Relaxed point defects in CdSnN2 (Pna21)

Each is one defect in a periodic cell, named by the atoms that it adds and removes. Nearby atoms may have rearranged, and its site needn't be the most stable one. Unless it was free, the lattice is the bulk crystal's, which may come from another functional.

N in place of one Cd atom (Cd15N33Sn16, charge +3), loosely relaxed in r2SCAN:
64
Lattice="-6.0652 -7.1772 5.7361 6.0652 -7.1772 5.7361 -6.0652 7.1772 5.7361" pbc="T T T"
Cd -0.647 -1.144 2.878
N -0.365 -4.413 4.931
N -3.412 0.818 4.966
N -3.599 -2.514 5.112
N -0.574 -1.046 5.104
N -3.914 -6.174 5.166
Cd 3.393 -4.549 5.74
Cd -2.421 -4.305 5.74
Cd -5.57 0.844 5.718
Sn -5.673 4.456 5.74
Cd 0.48 -6.342 5.769
N -5.014 -5.598 5.826
Sn 0.479 -2.715 5.761
Sn -5.498 -2.625 5.826
Sn -2.53 -0.856 5.764
Cd -2.522 2.708 5.767
N -5.176 -5.772 7.144
N -2.663 -7.995 7.844
N 3.42 -7.936 7.813
N 0.404 -2.836 7.81
N -2.616 -0.791 7.81
N -5.644 4.297 7.806
N -5.637 -2.717 7.855
N 0.591 -6.201 8.041
N 3.61 -4.607 7.96
N -2.403 -4.549 7.979
N -5.468 0.973 7.99
N -8.534 2.573 8.077
N -2.401 2.557 8.132
Sn -3.393 -6.239 8.519
Sn -6.575 -4.398 8.479
Cd -3.551 -9.91 8.648
Cd 2.483 -9.852 8.565
Cd -0.489 -8.114 8.592
Sn 2.56 -6.274 8.644
Sn -0.439 -4.509 8.641
Sn -3.511 0.862 8.625
Sn -6.532 2.621 8.607
Cd -3.492 -2.667 8.685
Cd -0.507 -0.951 8.683
Cd -6.615 -0.845 8.651
N -6.464 -4.413 10.545
N -3.466 -6.395 10.579
N -0.441 -4.448 10.701
N -3.457 0.749 10.68
N 0.197 -11.913 10.902
N -3.604 -9.775 10.92
N -0.638 -8.303 10.864
N -9.75 -2.591 10.877
N -3.705 -2.553 10.942
N -0.619 -1.073 10.888
N -6.815 -1.004 10.918
Cd -5.589 -6.309 11.39
Sn -2.599 -8.069 11.492
Cd -2.585 -4.466 11.47
Sn -5.681 -2.707 11.466
Sn -2.538 -0.908 11.484
Sn -8.782 -0.935 11.554
N -2.68 -7.906 13.589
N -5.72 -2.892 13.559
N -5.51 -6.255 13.657
Cd -3.555 -9.86 14.34
Sn -3.604 -6.222 14.333
Sn -6.483 -4.624 14.363

N in place of one Cd atom (Cd15N33Sn16, charge -1), loosely relaxed in r2SCAN:
64
Lattice="-6.0652 -7.1772 5.7361 6.0652 -7.1772 5.7361 -6.0652 7.1772 5.7361" pbc="T T T"
Cd -0.531 -0.913 2.793
N -0.419 -4.375 4.939
N -3.419 0.799 4.947
N -3.763 -2.591 5.148
N -0.691 -1.1 5.118
N -4.78 -6.126 5.521
Cd 0.531 -6.257 5.747
Cd 3.667 -4.446 5.737
Sn -5.811 -2.811 5.658
Sn 0.456 -2.681 5.748
Sn -5.638 4.495 5.729
Cd -2.526 -4.358 5.751
Sn -2.647 -0.934 5.753
Cd -5.557 0.882 5.758
Cd -2.554 2.707 5.821
N -2.681 -7.907 7.81
N 3.393 -7.942 7.795
N -5.695 -2.798 7.765
N 0.382 -2.812 7.803
N -2.662 -0.761 7.81
N -5.646 4.354 7.797
N 0.584 -6.155 8.017
N -2.458 -4.584 8.001
N 3.597 -4.579 8.002
N -5.444 1.036 8.045
N -2.357 2.592 8.135
Cd -3.52 -9.86 8.615
Cd 2.503 -9.836 8.61
Cd -0.531 -8.046 8.641
Sn 2.557 -6.254 8.62
N -5.556 -6.178 8.558
Sn -3.547 -6.23 8.646
Sn -0.482 -4.487 8.626
Sn -6.573 -4.437 8.644
Cd -3.586 -2.669 8.596
Cd -6.549 -0.885 8.581
Cd -0.495 -0.845 8.581
Sn -3.474 0.927 8.648
Sn -6.535 2.693 8.611
N -9.636 0.836 10.572
N -3.375 -6.345 10.711
N -0.382 -4.411 10.682
N -6.581 -4.244 10.701
N -3.384 0.85 10.71
N 0.291 -12.732 10.784
N -0.697 -1.173 10.763
N -3.625 -9.739 10.894
N -0.601 -8.13 10.907
N -9.718 -2.549 10.896
N -3.713 -2.506 10.875
N -6.727 -0.917 10.882
Cd -5.643 -6.28 11.211
Cd -2.546 -4.386 11.425
Sn -2.565 -8.046 11.481
Sn -5.669 -2.621 11.508
Sn -8.683 -0.883 11.505
Sn -2.551 -0.882 11.469
N -5.497 -6.165 13.506
N -2.633 -7.951 13.556
N -5.695 -2.773 13.564
N -2.437 -4.561 13.729
Sn -3.563 -6.232 14.156
Cd -3.558 -9.862 14.344
Sn -6.407 -4.53 14.441

N in place of one Cd atom (Cd15N33Sn16, charge +2, atomic moments summing to 0.7 μB), loosely relaxed in r2SCAN:
64
Lattice="-6.0652 -7.1772 5.7361 6.0652 -7.1772 5.7361 -6.0652 7.1772 5.7361" pbc="T T T"
Cd -0.669 -1.146 2.903
N -3.415 0.788 4.931
N -0.388 -4.395 4.952
N -3.622 -2.54 5.099
N -0.578 -1.03 5.124
N -3.787 -6.345 5.316
Cd 3.483 -4.547 5.706
Sn -2.55 -0.879 5.748
Cd -5.545 0.897 5.741
Cd -2.518 2.691 5.692
Cd 0.498 -6.322 5.755
Cd -2.447 -4.316 5.785
Sn 0.48 -2.706 5.777
Sn -5.561 -2.599 5.752
Sn -5.644 4.486 5.751
N -4.881 -5.905 5.972
N -5.026 -5.928 7.255
N 3.412 -7.957 7.785
N -5.639 -2.762 7.796
N 0.401 -2.807 7.827
N -2.633 -0.804 7.795
N -5.668 4.305 7.818
N -2.578 -8.071 7.909
N 0.6 -6.177 8.024
N -2.379 -4.596 8.015
N 3.616 -4.622 7.965
N -5.483 0.975 8.012
N -2.478 2.552 7.978
N -8.55 2.542 8.117
Cd 2.467 -9.876 8.548
Sn -6.554 -4.441 8.453
Cd -0.426 -8.104 8.627
Sn -3.317 -6.315 8.595
Sn 2.564 -6.286 8.615
Cd -3.499 -2.699 8.639
Cd -6.615 -0.873 8.606
Sn -3.513 0.867 8.601
Sn -6.544 2.623 8.63
Cd -3.567 -9.942 8.671
Sn -0.422 -4.492 8.657
Cd -0.518 -0.907 8.677
N -6.434 -4.417 10.516
N -0.511 -11.358 10.61
N -3.459 -6.392 10.642
N -0.419 -4.412 10.713
N -3.463 0.744 10.657
N -3.617 -9.76 10.936
N -0.628 -8.164 10.91
N -9.723 -2.578 10.89
N -3.655 -2.574 10.895
N -0.606 -1.063 10.879
N -6.755 -1.003 10.873
Cd -5.587 -6.294 11.441
Sn -5.633 -2.695 11.4
Sn -2.597 -8.065 11.523
Cd -2.557 -4.471 11.499
Sn -2.529 -0.908 11.452
Sn -8.671 -0.987 11.611
N -5.71 -2.842 13.461
N -2.71 -7.908 13.617
N -5.537 -6.173 13.726
Cd -3.547 -9.876 14.35
Sn -6.584 -4.502 14.288
Sn -3.632 -6.245 14.416

N in place of one Sn atom (Cd16N33Sn15, charge +1), loosely relaxed in r2SCAN:
64
Lattice="-6.0652 -7.1772 5.7361 6.0652 -7.1772 5.7361 -6.0652 7.1772 5.7361" pbc="T T T"
Cd -0.505 -0.899 2.903
N -0.347 -4.411 4.939
N -3.383 0.778 4.942
N -3.525 -2.606 5.143
N -0.51 -0.928 5.189
Cd -5.514 -6.271 5.732
Cd 0.494 -6.328 5.741
Cd -2.549 -4.438 5.728
Sn 0.418 -2.687 5.748
Sn -2.547 -0.968 5.704
Cd -2.451 2.688 5.719
Cd 3.347 -4.514 5.765
Cd -5.459 0.872 5.752
Sn -5.578 4.483 5.753
N -6.158 -2.806 7.177
N -2.573 -7.968 7.819
N 3.45 -7.968 7.784
N 0.374 -2.818 7.815
N -2.613 -0.752 7.779
N -5.68 4.371 7.81
N -5.439 -6.173 7.978
N -2.436 -4.621 8.031
N 3.569 -4.622 8.006
N -5.448 1.006 7.991
N -2.401 2.61 8.047
N 0.57 -6.226 8.056
Sn -6.566 -4.529 8.456
Cd -3.354 -2.67 8.531
Cd -6.574 -0.891 8.473
Cd -3.557 -9.858 8.591
Sn -3.473 -6.298 8.617
Sn 2.56 -6.322 8.622
Sn -0.456 -4.518 8.626
Cd -0.474 -0.851 8.58
Sn -3.471 0.913 8.601
Sn -6.526 2.678 8.62
Cd 2.559 -9.871 8.701
Cd -0.456 -8.144 8.686
N -6.395 -4.322 10.517
N -3.352 -6.434 10.683
N -0.359 -4.41 10.69
N -9.475 0.779 10.699
N -3.412 0.757 10.658
N -3.599 -2.571 10.79
N -6.645 -1.028 10.765
N -0.423 -11.156 10.905
N -3.675 -9.783 10.874
N -9.661 -2.591 10.92
N -0.556 -1.002 10.867
N -0.64 -8.77 11.006
Sn -5.559 -2.665 11.417
Sn -2.644 -8.151 11.538
Cd -5.534 -6.206 11.51
Cd -2.506 -4.475 11.467
Sn -8.59 -0.909 11.48
Sn -2.531 -0.915 11.47
N -0.36 -9.976 11.596
N -5.611 -2.772 13.479
N -2.699 -7.964 13.576
N -2.416 -4.613 13.723
N -5.494 -6.041 13.885
Cd -3.569 -9.89 14.387
Sn -3.491 -6.235 14.383
Sn -6.526 -4.321 14.434

N in place of one Sn atom (Cd16N33Sn15, charge -1), loosely relaxed in r2SCAN:
64
Lattice="-6.0652 -7.1772 5.7361 6.0652 -7.1772 5.7361 -6.0652 7.1772 5.7361" pbc="T T T"
Cd -0.527 -0.899 2.915
N -0.344 -4.393 4.93
N -3.417 0.77 4.951
N -3.478 -2.657 5.079
N -0.575 -0.984 5.184
N -5.843 -3.175 5.525
Cd 0.511 -6.31 5.707
Sn 0.442 -2.681 5.747
Sn -2.604 -0.977 5.716
Cd -5.583 0.768 5.728
Cd -2.588 2.691 5.723
Sn -5.595 4.476 5.748
Cd -5.475 -6.43 5.822
Cd -2.527 -4.463 5.76
Cd 3.328 -4.45 5.841
N 3.438 -7.955 7.792
N -2.665 -7.945 7.789
N 0.397 -2.826 7.808
N -2.618 -0.76 7.789
N -5.685 4.38 7.806
N -5.685 -2.839 7.904
N -5.495 -6.169 8.028
N 0.614 -6.168 7.976
N -2.415 -4.631 8.039
N 3.615 -4.62 8.043
N -5.454 1.029 8.015
N -2.453 2.612 8.07
Cd -6.557 -0.939 8.427
Cd -3.585 -2.713 8.46
Cd 2.535 -9.868 8.649
Cd -3.568 -9.823 8.616
Sn -3.512 -6.268 8.636
Sn 2.558 -6.304 8.633
Sn -0.451 -4.518 8.625
Cd -0.521 -0.923 8.586
Sn -3.499 0.89 8.611
Sn -6.532 2.685 8.611
Cd -0.51 -8.07 8.656
Sn -6.538 -4.475 8.653
N -3.528 -6.366 10.692
N -6.509 -4.38 10.743
N -0.364 -4.382 10.68
N -9.492 0.786 10.682
N -3.359 0.805 10.671
N -0.256 -11.319 10.812
N -0.693 -8.105 10.811
N -3.607 -2.557 10.829
N -6.659 -0.994 10.815
N -3.645 -9.735 10.887
N -9.691 -2.559 10.89
N -0.585 -1.017 10.871
Cd -2.521 -4.48 11.424
Sn -5.584 -2.658 11.388
Sn -2.568 -8.04 11.464
Cd -5.606 -6.285 11.5
Sn -8.601 -0.898 11.477
Sn -2.555 -0.911 11.481
N -2.701 -7.951 13.535
N -5.641 -2.752 13.472
N -2.423 -4.615 13.705
N -5.486 -6.143 13.856
Sn -6.528 -4.433 14.14
Cd -3.531 -9.866 14.348
Sn -3.478 -6.253 14.361

N in place of one Sn atom (Cd16N33Sn15, charge -3), loosely relaxed in r2SCAN:
64
Lattice="-6.0652 -7.1772 5.7361 6.0652 -7.1772 5.7361 -6.0652 7.1772 5.7361" pbc="T T T"
Cd -0.512 -0.859 2.943
N -4.386 -3.569 4.846
N -0.393 -4.301 4.959
N -3.411 0.785 4.958
N -0.58 -0.975 5.188
N -5.423 -3.948 5.473
Cd 0.516 -6.241 5.743
Sn -2.672 -1.075 5.664
Cd -5.564 0.817 5.715
Cd -5.537 -6.385 5.788
Cd -2.511 -4.432 5.754
Cd 3.551 -4.391 5.764
Sn 0.481 -2.617 5.774
Cd -2.582 2.68 5.785
Sn -5.581 4.515 5.75
N -2.648 -7.909 7.82
N 3.443 -7.914 7.828
N 0.419 -2.776 7.838
N -2.586 -0.686 7.763
N -5.665 4.432 7.812
N -5.472 -6.141 8.021
N 0.629 -6.125 8.006
N -2.394 -4.584 8.011
N 3.652 -4.563 8.013
N -5.429 1.116 8.01
N -8.483 2.633 8.045
N -2.436 2.645 8.058
Cd 2.383 -9.827 8.497
Cd -6.574 -0.796 8.455
Cd -3.523 -9.817 8.63
Cd -0.463 -8.105 8.648
Sn -3.498 -6.228 8.635
Sn -0.43 -4.475 8.637
Cd -3.425 -2.625 8.553
Cd -0.494 -0.826 8.573
Sn -3.463 0.947 8.621
Sn -6.517 2.748 8.63
Sn 2.584 -6.23 8.654
Sn -6.518 -4.474 8.685
N -5.588 -2.693 8.774
N -0.479 -11.509 10.564
N -3.474 -6.331 10.686
N -0.361 -4.346 10.693
N -9.502 0.779 10.701
N -3.406 0.843 10.692
N -0.596 -8.135 10.845
N -6.563 -4.482 10.768
N -6.684 -0.863 10.827
N -3.624 -9.694 10.9
N -9.677 -2.541 10.895
N -3.52 -2.546 10.914
N -0.588 -1 10.868
Sn -5.611 -2.645 11.07
Sn -2.497 -8.014 11.436
Cd -5.579 -6.298 11.518
Cd -2.512 -4.462 11.485
Sn -8.594 -0.873 11.502
Sn -2.556 -0.857 11.5
N -5.723 -2.698 13.227
N -2.671 -7.892 13.512
N -5.447 -6.096 13.784
Sn -6.476 -4.339 14.186
Cd -3.49 -9.818 14.344
Sn -3.488 -6.214 14.384

N in place of one Sn atom (Cd16N33Sn15, charge +2, atomic moments summing to 0.7 μB), loosely relaxed in r2SCAN:
64
Lattice="-6.0652 -7.1772 5.7361 6.0652 -7.1772 5.7361 -6.0652 7.1772 5.7361" pbc="T T T"
Cd -0.497 -0.894 2.887
N -0.378 -4.389 4.947
N -3.411 0.784 4.941
N -3.279 -2.623 5.027
N -0.513 -0.942 5.181
Cd -5.531 -6.259 5.738
Cd 0.48 -6.327 5.739
Sn -2.499 -0.867 5.746
Cd -2.46 2.706 5.719
Cd -2.512 -4.54 5.773
Cd 3.361 -4.513 5.765
Sn 0.439 -2.687 5.757
Cd -5.472 0.938 5.772
Sn -5.592 4.498 5.755
N -6.126 -2.817 7.169
N -2.585 -7.968 7.813
N 3.446 -7.961 7.799
N 0.366 -2.81 7.819
N -2.647 -0.769 7.798
N -5.687 4.371 7.812
N -5.442 -6.172 7.985
N -2.446 -4.618 8.042
N 3.571 -4.618 8.004
N -5.463 1.007 8.003
N -2.414 2.598 8.044
N 0.561 -6.219 8.053
Sn -6.564 -4.528 8.461
Cd -6.575 -0.901 8.471
Cd -3.561 -9.86 8.584
Cd 2.524 -9.879 8.571
Sn -3.481 -6.305 8.624
Sn 2.549 -6.309 8.614
Sn -0.458 -4.512 8.628
Cd -3.335 -2.68 8.608
Cd -0.475 -0.852 8.596
Sn -3.49 0.917 8.616
Sn -6.536 2.684 8.622
Cd -0.477 -8.134 8.675
N -6.406 -4.327 10.523
N -3.349 -6.444 10.687
N -0.381 -4.388 10.688
N -9.498 0.765 10.693
N -3.427 0.762 10.67
N -3.606 -2.571 10.837
N -6.658 -1.023 10.763
N -0.376 -11.174 10.894
N -3.661 -9.786 10.87
N -9.678 -2.593 10.915
N -0.57 -0.987 10.874
N -0.612 -8.786 10.991
Sn -5.581 -2.662 11.413
Sn -2.62 -8.158 11.534
Cd -5.52 -6.2 11.503
Cd -2.514 -4.486 11.477
Sn -8.604 -0.918 11.476
Sn -2.539 -0.904 11.483
N -0.321 -9.991 11.585
N -5.644 -2.775 13.477
N -2.693 -7.97 13.569
N -2.429 -4.614 13.739
N -5.501 -6.054 13.866
Cd -3.571 -9.889 14.385
Sn -3.5 -6.25 14.376
Sn -6.538 -4.342 14.422

N in place of one Sn atom (Cd16N33Sn15, charge -2, atomic moments summing to 0.7 μB), loosely relaxed in r2SCAN:
64
Lattice="-6.0652 -7.1772 5.7361 6.0652 -7.1772 5.7361 -6.0652 7.1772 5.7361" pbc="T T T"
Cd -0.503 -0.86 2.924
N -4.288 -3.286 4.804
N -0.396 -4.318 4.947
N -3.43 0.746 4.965
N -0.609 -1.018 5.181
N -5.305 -3.696 5.448
Cd 0.528 -6.251 5.745
Cd -2.495 -4.478 5.744
Sn -2.648 -1.027 5.743
Cd -5.592 0.821 5.723
Sn -5.589 4.521 5.75
Cd -5.55 -6.333 5.769
Cd 3.625 -4.376 5.759
Sn 0.489 -2.651 5.772
Cd -2.61 2.681 5.805
N -2.665 -7.912 7.812
N 3.442 -7.935 7.842
N 0.413 -2.787 7.832
N -2.599 -0.714 7.815
N -5.67 4.421 7.81
N -5.484 -6.129 8.003
N 0.623 -6.137 8.008
N -2.403 -4.59 7.999
N 3.646 -4.584 8.012
N -5.425 1.099 8.013
N -2.432 2.628 8.088
Cd 2.397 -9.877 8.332
Cd -6.58 -0.81 8.458
Cd -3.53 -9.819 8.622
Cd -0.48 -8.108 8.643
Sn 2.575 -6.251 8.649
Sn -3.512 -6.234 8.627
Sn -0.435 -4.485 8.631
Cd -3.443 -2.662 8.591
Cd -0.485 -0.853 8.595
Sn -6.518 2.732 8.619
Sn -6.538 -4.489 8.714
Sn -3.473 0.943 8.65
N -5.605 -2.709 8.801
N -0.312 -11.426 10.594
N -3.51 -6.347 10.678
N -0.366 -4.34 10.685
N -9.52 0.803 10.691
N -3.372 0.862 10.718
N -0.615 -8.123 10.836
N -6.594 -4.501 10.794
N -6.696 -0.858 10.832
N -3.618 -9.716 10.895
N -9.684 -2.543 10.892
N -0.585 -0.981 10.881
N -3.539 -2.549 10.955
Sn -5.638 -2.65 11.075
Sn -2.512 -8.021 11.431
Cd -5.597 -6.314 11.522
Cd -2.514 -4.486 11.454
Sn -8.611 -0.865 11.497
Sn -2.552 -0.86 11.507
N -5.758 -2.709 13.232
N -2.676 -7.919 13.509
N -5.456 -6.12 13.786
N -2.413 -4.584 13.753
Sn -6.474 -4.362 14.187
Cd -3.498 -9.839 14.343
Sn -3.488 -6.242 14.366

Cd in place of one N atom (Cd17N31Sn16, charge +1), relaxed in r2SCAN:
64
Lattice="-6.0652 -7.1772 5.7361 6.0652 -7.1772 5.7361 -6.0652 7.1772 5.7361" pbc="T T T"
N -2.365 2.604 2.294
Cd -0.444 -0.874 2.904
N -0.41 -4.385 4.937
N -3.633 -2.607 4.985
N -3.455 0.76 4.968
N -0.625 -1.041 5.183
Sn -5.665 -2.624 5.487
Cd -5.609 -6.254 5.723
Cd 0.506 -6.284 5.718
Cd -2.569 -4.477 5.686
Cd 3.538 -4.472 5.742
Sn -2.613 -0.966 5.697
Cd -5.605 0.874 5.708
Cd -2.606 2.697 5.738
Sn -5.635 4.486 5.726
Sn 0.449 -2.707 5.751
N -2.703 -7.985 7.803
N 0.359 -2.833 7.811
N -2.87 -0.944 7.799
N -5.694 4.377 7.787
N 3.508 -7.941 7.865
N 0.723 -6.22 7.966
N -5.479 -6.111 8.004
N -2.325 -4.696 7.954
Cd -4.91 -2.204 7.995
N -5.507 1.02 7.997
N -2.512 2.522 7.989
Cd 2.527 -9.878 8.476
Cd -0.531 -8.056 8.458
Cd -3.56 -9.908 8.605
Sn -3.508 -6.277 8.599
Sn -0.338 -4.613 8.576
Cd -0.477 -0.888 8.574
Sn -3.536 0.868 8.628
Sn -6.557 2.721 8.621
Sn 2.661 -6.264 8.652
Sn -6.478 -4.433 8.722
Cd -6.893 -0.533 8.787
Cd -2.617 -2.862 9.117
N -0.442 -11.553 10.583
N -0.445 -4.363 10.631
N -0.682 -8.106 10.697
N -3.494 -6.397 10.651
N -9.533 0.761 10.665
N -3.436 0.782 10.677
N -6.526 -4.41 10.783
N -9.745 -2.588 10.844
N -0.634 -1.024 10.836
N -3.657 -9.77 10.876
N -6.71 -1.017 10.933
N -3.584 -2.572 11.064
Sn -2.604 -8.081 11.417
Cd -5.599 -6.32 11.459
Sn -5.614 -2.706 11.459
Sn -8.712 -0.93 11.497
Cd -2.533 -4.602 11.557
Sn -2.555 -0.838 11.565
N -2.736 -7.949 13.486
N -5.7 -2.823 13.512
N -5.543 -6.185 13.72
N -2.456 -4.651 13.778
Cd -3.543 -9.89 14.314
Sn -6.602 -4.503 14.271
Sn -3.599 -6.269 14.352

Cd in place of one N atom (Cd17N31Sn16, charge +3), relaxed in r2SCAN:
64
Lattice="-6.0652 -7.1772 5.7361 6.0652 -7.1772 5.7361 -6.0652 7.1772 5.7361" pbc="T T T"
N -2.372 2.631 2.307
Cd -0.424 -0.849 2.885
N -0.434 -4.366 4.954
N -3.449 0.778 4.977
N -0.619 -1.037 5.152
N -3.747 -2.583 5.273
Cd 0.514 -6.241 5.729
Cd -2.559 -4.509 5.719
Sn 0.458 -2.697 5.746
Sn -2.566 -0.902 5.72
Cd -5.573 0.907 5.742
Cd -2.58 2.726 5.687
Cd -5.583 -6.251 5.769
Cd 3.53 -4.463 5.762
Sn -5.634 4.494 5.759
Cd -4.849 -2.334 7.367
N -2.751 -7.975 7.811
N 0.377 -2.804 7.801
N -2.873 -0.964 7.809
N -5.704 4.363 7.818
N 3.488 -7.913 7.901
N -2.554 2.474 7.938
N -5.488 -6.057 8.044
N 0.7 -6.128 7.988
N -2.386 -4.633 8.008
N -5.535 0.957 8.03
N 0.344 -10.03 8.057
N -8.513 2.503 8.073
Cd 2.715 -9.897 8.425
Cd -0.633 -7.833 8.398
Cd -3.559 -9.931 8.607
Sn -3.526 -6.259 8.631
Sn -0.388 -4.518 8.606
Cd -0.526 -0.944 8.611
Sn -3.572 0.824 8.636
Sn -6.538 2.677 8.641
Sn 2.641 -6.222 8.666
Sn -6.477 -4.337 8.664
Cd -6.732 -0.764 8.805
Cd -2.908 -2.849 9.177
Sn 0.366 -9.818 10.365
N -0.482 -11.641 10.533
N -3.447 -6.414 10.679
N -0.427 -4.359 10.665
N -9.537 0.77 10.675
N -3.436 0.788 10.687
N -0.637 -8.112 10.772
N -6.455 -4.319 10.756
N -3.642 -9.77 10.874
N -9.746 -2.577 10.859
N -0.624 -1.004 10.878
N -6.693 -1.009 11.034
N -3.596 -2.571 11.221
Cd -5.578 -6.304 11.39
Sn -2.587 -8.106 11.464
Sn -8.721 -0.92 11.497
Cd -2.486 -4.622 11.573
Sn -5.611 -2.664 11.632
Sn -2.542 -0.812 11.59
N -2.634 -7.974 13.529
N -5.498 -6.29 13.659
Sn -6.662 -4.718 14.214
Cd -3.561 -9.871 14.326
Sn -3.558 -6.322 14.358

Cd in place of one N atom (Cd17N31Sn16, charge +5), loosely relaxed in r2SCAN:
64
Lattice="-6.0652 -7.1772 5.7361 6.0652 -7.1772 5.7361 -6.0652 7.1772 5.7361" pbc="T T T"
Cd -0.689 -1.189 2.945
N -0.188 -4.382 4.862
N -3.417 0.793 4.938
N -3.478 -6.298 5.051
N -0.592 -1.022 5.145
N -3.641 -2.594 5.183
Cd -2.222 -4.351 5.503
Sn -5.654 -2.561 5.643
Cd 0.55 -6.313 5.735
Cd 3.54 -4.486 5.699
Sn 0.544 -2.672 5.714
Sn -2.582 -0.89 5.746
Cd -5.543 0.923 5.712
Sn -5.602 4.446 5.73
Cd -2.637 2.706 5.818
Cd -4.513 -4.906 6.785
N -5.556 -3.067 7.727
N -2.662 -8.006 7.826
N 3.421 -7.927 7.815
N 0.377 -2.823 7.751
N -2.673 -0.796 7.788
N -5.622 4.351 7.781
N 0.559 -6.177 7.998
N -2.48 -4.616 7.982
N 3.493 -4.572 7.972
N -5.421 0.968 7.964
N -2.442 2.573 8.047
N -8.459 2.604 8.09
Cd -0.572 -0.968 8.473
Cd -3.531 -9.909 8.648
Cd 2.523 -9.869 8.616
Cd -0.45 -8.081 8.592
Sn 2.515 -6.282 8.635
Sn -0.428 -4.477 8.597
Sn -3.475 0.89 8.627
Sn -6.447 2.64 8.555
Cd -3.485 -2.626 8.719
Cd -6.525 -0.806 8.66
Sn -6.889 -4.161 8.811
Sn -3.063 -6.369 8.883
N -0.43 -4.395 10.648
N -0.346 -11.542 10.693
N -3.397 0.78 10.677
N -3.436 -6.367 10.84
N -6.517 -4.361 10.765
N -0.713 -1.193 10.794
N -3.562 -9.723 10.906
N -0.655 -8.106 10.877
N -3.67 -2.586 10.931
N -9.704 -2.539 10.887
N -6.69 -1.02 10.888
Cd -5.623 -6.3 11.519
Sn -5.613 -2.657 11.541
Sn -8.656 -0.877 11.491
Sn -2.616 -0.912 11.501
Sn -2.572 -8.092 11.619
Cd -2.511 -4.406 11.562
N -5.66 -2.795 13.582
N -2.594 -7.946 13.667
N -5.472 -6.18 13.844
Sn -6.55 -4.466 14.332
Cd -3.654 -9.796 14.376
Sn -3.475 -6.222 14.38
Cd -5.793 -6.522 16.538

Cd in place of one N atom (Cd17N31Sn16, charge +2, atomic moments summing to 0.7 μB), relaxed in r2SCAN:
64
Lattice="-6.0652 -7.1772 5.7361 6.0652 -7.1772 5.7361 -6.0652 7.1772 5.7361" pbc="T T T"
N -2.38 2.605 2.284
Cd -0.442 -0.872 2.9
N -0.413 -4.383 4.939
N -3.633 -2.607 5.026
N -3.452 0.764 4.968
N -0.624 -1.036 5.18
Sn -5.667 -2.649 5.395
Cd -5.604 -6.277 5.722
Cd 0.504 -6.279 5.725
Cd -2.56 -4.495 5.698
Cd 3.515 -4.47 5.738
Sn -2.602 -0.949 5.706
Cd -5.595 0.889 5.718
Cd -2.593 2.701 5.723
Sn -5.634 4.483 5.73
Sn 0.447 -2.706 5.75
N -2.699 -7.984 7.81
N 0.359 -2.832 7.81
N -2.885 -0.942 7.802
N -5.696 4.378 7.791
N 3.504 -7.945 7.868
Cd -4.877 -2.183 7.944
N 0.714 -6.227 7.977
N -5.472 -6.107 7.997
N -2.329 -4.689 7.963
N -5.512 1.013 8.004
N -2.514 2.52 7.976
Cd 2.539 -9.88 8.481
Cd -0.539 -8.05 8.469
Cd -3.563 -9.909 8.602
Sn -3.504 -6.274 8.603
Sn -0.339 -4.609 8.579
Cd -0.471 -0.89 8.575
Sn -3.542 0.874 8.632
Sn -6.557 2.72 8.624
Sn 2.654 -6.266 8.651
Sn -6.49 -4.435 8.676
Cd -6.885 -0.548 8.795
Cd -2.606 -2.859 9.13
N -0.457 -11.581 10.58
N -0.448 -4.364 10.635
N -0.675 -8.116 10.743
N -3.482 -6.396 10.655
N -6.506 -4.385 10.735
N -9.534 0.76 10.667
N -3.441 0.784 10.68
N -0.64 -1.033 10.834
N -3.659 -9.766 10.873
N -9.742 -2.587 10.853
N -6.708 -1.016 10.943
N -3.595 -2.565 11.058
Sn -2.615 -8.083 11.435
Cd -5.596 -6.307 11.439
Sn -5.615 -2.696 11.48
Sn -8.71 -0.929 11.502
Cd -2.531 -4.597 11.564
Sn -2.559 -0.836 11.565
N -2.731 -7.951 13.499
N -5.701 -2.828 13.535
N -5.54 -6.191 13.705
N -2.46 -4.647 13.786
Cd -3.551 -9.886 14.323
Sn -6.609 -4.522 14.261
Sn -3.598 -6.271 14.353

Cd in place of one N atom (Cd17N31Sn16, charge +4, atomic moments summing to 0.7 μB), loosely relaxed in r2SCAN:
64
Lattice="-6.0652 -7.1772 5.7361 6.0652 -7.1772 5.7361 -6.0652 7.1772 5.7361" pbc="T T T"
Cd -0.647 -1.124 2.938
N -0.278 -4.371 4.889
N -3.417 0.802 4.938
N -3.626 -2.565 5.16
N -0.576 -1.008 5.153
Cd -2.331 -4.385 5.594
Cd 0.537 -6.295 5.722
Cd 3.552 -4.481 5.721
Sn 0.529 -2.685 5.72
Sn -5.622 -2.559 5.661
Sn -2.569 -0.877 5.739
Cd -5.544 0.917 5.73
Sn -5.601 4.448 5.736
Cd -2.619 2.715 5.805
Cd -4.702 -5.012 6.919
N -2.611 -8.006 7.832
N 3.437 -7.919 7.814
N -5.621 -2.906 7.761
N 0.396 -2.846 7.763
N -2.67 -0.785 7.785
N -5.626 4.362 7.792
N 0.574 -6.17 7.987
N -2.478 -4.62 7.999
N 3.525 -4.57 7.998
N -5.428 0.988 7.987
N -2.428 2.575 8.046
N -8.461 2.606 8.05
Cd -0.567 -0.989 8.463
Cd -3.522 -9.901 8.634
Cd 2.541 -9.868 8.606
Cd -0.452 -8.059 8.601
Sn 2.523 -6.273 8.631
Sn -0.451 -4.497 8.601
Cd -6.515 -0.85 8.634
Sn -3.475 0.899 8.629
Sn -6.469 2.656 8.577
Cd -3.488 -2.64 8.69
Sn -3.252 -6.377 8.824
Sn -6.789 -4.275 8.783
N -0.332 -11.539 10.711
N -0.41 -4.399 10.653
N -3.395 0.79 10.681
N -9.524 0.855 10.747
N -3.432 -6.38 10.823
N -6.509 -4.358 10.772
N -0.711 -1.195 10.784
N -3.575 -9.739 10.897
N -0.637 -8.115 10.872
N -3.666 -2.578 10.92
N -9.703 -2.538 10.893
N -6.682 -1.01 10.884
Cd -5.601 -6.289 11.543
Cd -2.509 -4.421 11.519
Sn -5.611 -2.649 11.532
Sn -8.644 -0.879 11.494
Sn -2.61 -0.908 11.497
Sn -2.564 -8.099 11.585
N -2.593 -7.956 13.633
N -5.649 -2.785 13.579
N -5.465 -6.179 13.868
Sn -6.536 -4.453 14.339
Cd -3.617 -9.811 14.376
Sn -3.447 -6.232 14.36
Cd -5.749 -6.537 16.485
